Relaxed structures from a DFT study of interstitial H in amorphous InGaZnO4

They can include metastable forms and reference structures, such as a clean host or a free molecule. Learned potentials proposed many of the starting structures, and made any amorphous part.

A periodic cell (24 Ga, 1 H, 24 In, 96 O and 24 Zn atoms, charge -1), relaxed in HSE06:
169
Lattice="12.855 0 0 0 12.855 0 0 0 12.855" pbc="T T T"
O 5.742 7.438 0.25
O 3.153 9.834 0.209
H 8.055 7.236 0.445
O 11.388 8.87 0.387
O 0.892 7.729 0.46
In 2.906 7.801 0.548
O 8.305 8.158 0.62
O 7.979 5.483 0.855
In 7.84 11.702 0.929
Zn 8.059 3.478 0.972
O 0.845 3.872 0.973
Ga 5.795 0.94 1.055
Ga 6.564 8.921 1.142
Zn 4.429 11.05 1.092
O 0.433 11.086 1.079
Zn 11.299 10.791 1.199
Zn 0.51 0.351 1.403
Ga 10.153 1.03 1.394
In 11.731 4.157 1.438
In 5.721 5.676 1.452
O 11.171 6.075 1.62
O 4.24 1.821 1.729
O 9.96 2.873 1.708
Zn 2.334 2.962 1.755
Zn 12.319 7.575 1.757
O 11.54 -0.001 1.959
O 6.94 2.202 2.006
O 2.791 11.891 2.04
Zn 9.317 6.296 2.059
O 3.741 6.728 2.066
O 5.974 12.255 2.086
O 5.162 9.478 2.233
O 8.884 0.059 2.312
O 7.713 10.059 2.366
O 1.449 1.417 2.864
In 5.312 3.331 2.911
In 1.439 10.542 2.868
O 10.508 10.475 3.04
In 3.411 0.571 3.247
O 3.242 3.942 3.2
O 6.419 6.847 3.205
O 0.296 8.635 3.211
Ga 3.033 5.681 3.41
O 9.715 7.739 3.369
Zn 7.768 1.034 3.541
Ga 9.04 9.417 3.459
O 11.915 3.783 3.567
O 1.255 6.135 3.634
Zn 4.78 8.04 3.561
O 8.968 5.065 3.681
In 6.115 10.878 3.666
Zn 9.964 3.196 3.834
O 2.764 9.278 3.834
Zn 10.923 12.304 3.826
Zn 11.771 9.509 4.181
Ga 7.245 5.614 4.265
Ga 1.672 7.866 4.34
O 0.005 11.259 4.317
O 11.09 1.288 4.54
In 0.193 1.912 4.505
O 4.56 1.914 4.478
Ga 0.119 4.973 4.519
O 4.297 11.94 4.513
O 8.54 2.304 4.752
O 3.549 6.894 4.765
O 6.328 4.171 4.947
O 6.984 12.525 4.87
In 10.023 6.455 4.974
O 5.504 9.361 4.985
O 8.269 9.736 5.089
Zn 3.708 10.229 5.302
O 1.009 3.627 5.411
O 12 6.182 5.441
Zn 4.62 3.535 5.737
O 7.969 6.642 5.702
In 5.251 0.425 5.817
O 11.024 8.871 5.806
O 10.069 11.894 5.877
O 0.908 0.621 5.974
Zn 8.168 11.498 5.996
Ga 0.581 11.71 6.023
O 1.338 8.043 6.141
In 6.986 8.518 6.214
Zn 10.392 1.04 6.376
O 2.165 10.91 6.357
In 7.572 2.841 6.451
O 3.486 4.728 6.647
O 9.877 5.006 6.607
Zn 12.388 7.744 6.683
Ga 10.692 10.409 6.771
O 5.594 2.243 6.943
In 3.876 6.806 6.88
Ga 1.896 3.884 7.035
O 3.907 9.134 7.227
O 8.614 1.164 7.303
O 5.865 7.104 7.283
Ga 2.048 9.348 7.256
Ga 8.365 5.689 7.361
O 12.358 10.936 7.373
O 11.763 1.907 7.522
O 7.127 10.356 7.501
Zn 11.553 5.252 7.598
O 4.619 12.62 7.653
Zn 0.765 1.177 7.874
O 2.4 2.316 7.858
O 0.66 4.931 7.87
O 7.516 4.208 8.055
In 5.124 10.686 8.209
O 11.598 7.11 8.255
O 9.765 9.97 8.271
O 8.38 7.203 8.35
In 4.311 1.835 8.563
O 2.896 6.924 8.718
O 1.271 9.155 8.847
Ga 8.553 1.054 9.109
Ga 11.434 2.681 9.122
Zn 6.574 7.156 9.083
In 10.056 8.03 9.222
Ga 8.229 10.618 9.153
O 0.963 12.529 9.214
O 11.181 4.484 9.405
In 1.26 5.986 9.527
In 12.668 10.519 9.524
Zn 2.731 12.042 9.648
O 6.879 1.566 9.715
O 9.891 2.024 9.85
O 3.771 10.512 9.765
O 4.721 3.429 9.903
O 6.469 11.179 9.866
O 8.94 12.242 9.895
In 6.779 3.711 10.036
In 3.096 8.62 9.983
O 0.044 2.115 10.119
O 4.035 0.621 10.239
O 5.392 8.18 10.239
O 8.35 9.229 10.444
O 6.654 5.816 10.551
O 11.318 9.092 10.552
O 1.942 4.481 10.761
O 11.766 11.999 10.802
Ga 0.258 0.406 10.918
Ga 11.245 5.509 10.945
O 12.722 6.624 10.947
In 6.039 0.024 10.953
O 9.803 6.668 11.122
Zn 6.407 9.567 11.07
Ga 3.623 3.969 11.3
O 0.945 9.709 11.272
Ga 10.074 12.344 11.388
Ga 5.129 6.691 11.479
O 3.271 7.212 11.471
Zn 9.864 2.759 11.64
O 8.127 3.643 11.719
Zn 8.259 5.637 11.742
O 1.95 12.349 11.661
In 0.682 3.204 11.865
Ga 12.676 8.327 11.871
Ga 3.242 0.792 11.969
O 11.383 4.031 12.106
In 9.688 8.979 12.064
O 2.862 2.528 12.266
O 4.699 5.036 12.311
O 10.028 0.993 12.423
O 7.152 0.516 12.623
O 0.272 1.254 12.585
Ga 1.659 10.746 12.587
O 9.639 11.07 12.712
O 4.645 12.756 12.678
O 6.497 10.342 12.783

A periodic cell (24 Ga, 24 In, 96 O and 24 Zn atoms), relaxed in r2SCAN:
168
Lattice="12.855 0 0 0 12.855 0 0 0 12.855" pbc="T T T"
O 5.543 7.578 0.149
O 3.162 9.849 0.207
O 0.842 7.692 0.443
O 11.371 8.852 0.388
In 2.867 7.815 0.463
O 8.256 7.862 0.488
In 7.895 11.702 0.929
Zn 8.087 3.421 0.976
O 0.882 3.879 1.043
O 7.58 5.295 1.034
Ga 6.692 8.865 1.032
O 0.428 11.071 1.012
Ga 5.786 0.879 1.128
Zn 11.311 10.763 1.17
Zn 4.46 10.989 1.155
In 5.513 5.812 1.336
Zn 0.55 0.342 1.389
Ga 10.205 1.039 1.401
In 11.727 4.21 1.465
Zn 2.496 2.927 1.61
O 11 6.092 1.606
O 9.957 2.869 1.72
Zn 12.233 7.547 1.72
Zn 9.08 6.486 1.842
O 4.252 1.673 1.925
O 11.591 0.013 1.975
O 6.893 2.248 2.074
O 3.686 6.853 2.056
O 2.784 11.844 2.052
O 6.086 12.212 2.147
O 5.295 9.445 2.205
O 8.935 0.069 2.344
O 7.824 10.002 2.267
O 3.838 4.222 2.598
O 1.472 1.485 2.821
In 1.425 10.451 2.794
O 10.568 10.46 3.031
O 6.139 6.531 3.21
O 0.279 8.555 3.185
In 5.348 2.954 3.273
O 9.576 7.698 3.348
In 3.262 0.462 3.392
Ga 3.122 5.68 3.381
Zn 4.719 8.068 3.512
Ga 9.093 9.43 3.455
Zn 7.833 0.935 3.624
O 11.897 3.789 3.593
O 8.918 4.985 3.594
O 1.321 6.026 3.576
In 6.24 10.79 3.702
Zn 9.938 3.162 3.823
O 2.779 9.22 3.795
Zn 10.919 12.299 3.808
Ga 7.235 5.501 4.225
Zn 11.828 9.505 4.198
Ga 1.675 7.797 4.302
O 0.035 11.251 4.267
O 11.066 1.291 4.54
In 0.173 1.933 4.451
Ga 0.148 4.959 4.528
O 4.334 11.876 4.535
O 4.252 1.897 4.74
O 8.503 2.302 4.774
In 10.02 6.329 4.839
O 3.523 6.854 4.776
O 6.235 4.063 4.88
O 6.956 12.552 4.948
O 5.49 9.262 4.973
O 8.149 9.822 4.993
O 1.126 3.623 5.345
Zn 3.718 10.169 5.282
O 12.002 6.193 5.386
O 7.935 6.573 5.624
O 10.987 8.898 5.781
O 10.049 11.898 5.824
In 5.176 0.358 5.918
O 0.973 0.647 5.898
Zn 4.676 3.547 6.006
Ga 0.601 11.735 5.967
O 1.279 8.037 6.085
Zn 8.155 11.526 6.073
In 7.017 8.477 6.215
O 2.177 10.916 6.31
Zn 10.46 0.981 6.402
In 7.68 2.758 6.566
O 9.864 4.945 6.557
O 3.488 4.751 6.747
Zn 12.336 7.741 6.667
Ga 10.698 10.439 6.753
In 3.866 6.844 6.905
O 5.679 2.185 7.015
Ga 1.898 3.856 7.042
O 3.864 9.109 7.194
Ga 1.997 9.345 7.192
Ga 8.37 5.694 7.316
O 5.874 7.062 7.284
O 12.348 11.034 7.325
O 8.676 1.06 7.355
O 11.809 1.893 7.511
O 7.132 10.339 7.498
Zn 11.516 5.23 7.592
Zn 0.815 1.169 7.822
O 4.526 12.584 7.769
O 2.459 2.303 7.869
O 0.616 4.859 7.867
O 7.529 4.225 8.072
O 11.54 7.086 8.222
O 8.375 7.266 8.231
In 5.114 10.602 8.246
O 9.798 10.025 8.283
In 4.374 1.872 8.657
O 2.801 6.961 8.696
O 1.151 9.159 8.747
Ga 11.468 2.674 9.118
Zn 6.611 7.192 9.078
Ga 8.58 1.029 9.175
In 10.036 8.043 9.239
Ga 8.234 10.619 9.172
O 0.998 12.562 9.171
O 11.147 4.472 9.399
In 1.246 5.921 9.54
In 12.632 10.544 9.483
Zn 2.802 12.127 9.502
O 6.914 1.599 9.763
O 3.707 10.521 9.762
O 9.931 2.011 9.871
O 6.466 11.19 9.862
O 4.791 3.481 9.981
In 2.905 8.669 9.988
O 8.938 12.224 9.969
O 0.079 2.146 10.125
In 6.878 3.778 10.127
O 5.342 8.234 10.134
O 4.072 0.651 10.314
O 8.336 9.19 10.409
O 6.643 5.9 10.601
O 11.319 9.108 10.566
O 1.979 4.423 10.789
O 11.82 12.013 10.804
Ga 0.317 0.427 10.891
Ga 11.175 5.5 10.944
O 12.685 6.589 10.931
In 6.078 0.018 11.007
Zn 6.366 9.55 11.046
O 9.755 6.673 11.121
O 1.024 9.625 11.218
Ga 3.652 3.943 11.365
Ga 5.068 6.754 11.38
O 3.199 7.158 11.385
Ga 10.129 12.332 11.414
O 1.964 12.341 11.625
Zn 9.879 2.78 11.653
O 8.225 3.784 11.775
Ga 12.641 8.309 11.84
In 0.652 3.233 11.91
Ga 3.255 0.745 12.025
Zn 8.113 5.939 12.026
O 11.405 4.038 12.128
In 9.608 8.904 12.123
O 10.051 0.999 12.43
O 2.967 2.509 12.412
O 4.684 5.073 12.376
Ga 1.67 10.739 12.526
O 0.329 1.258 12.581
O 7.163 0.582 12.69
O 6.588 10.346 12.728
O 9.686 11.059 12.724
O 4.656 12.699 12.751
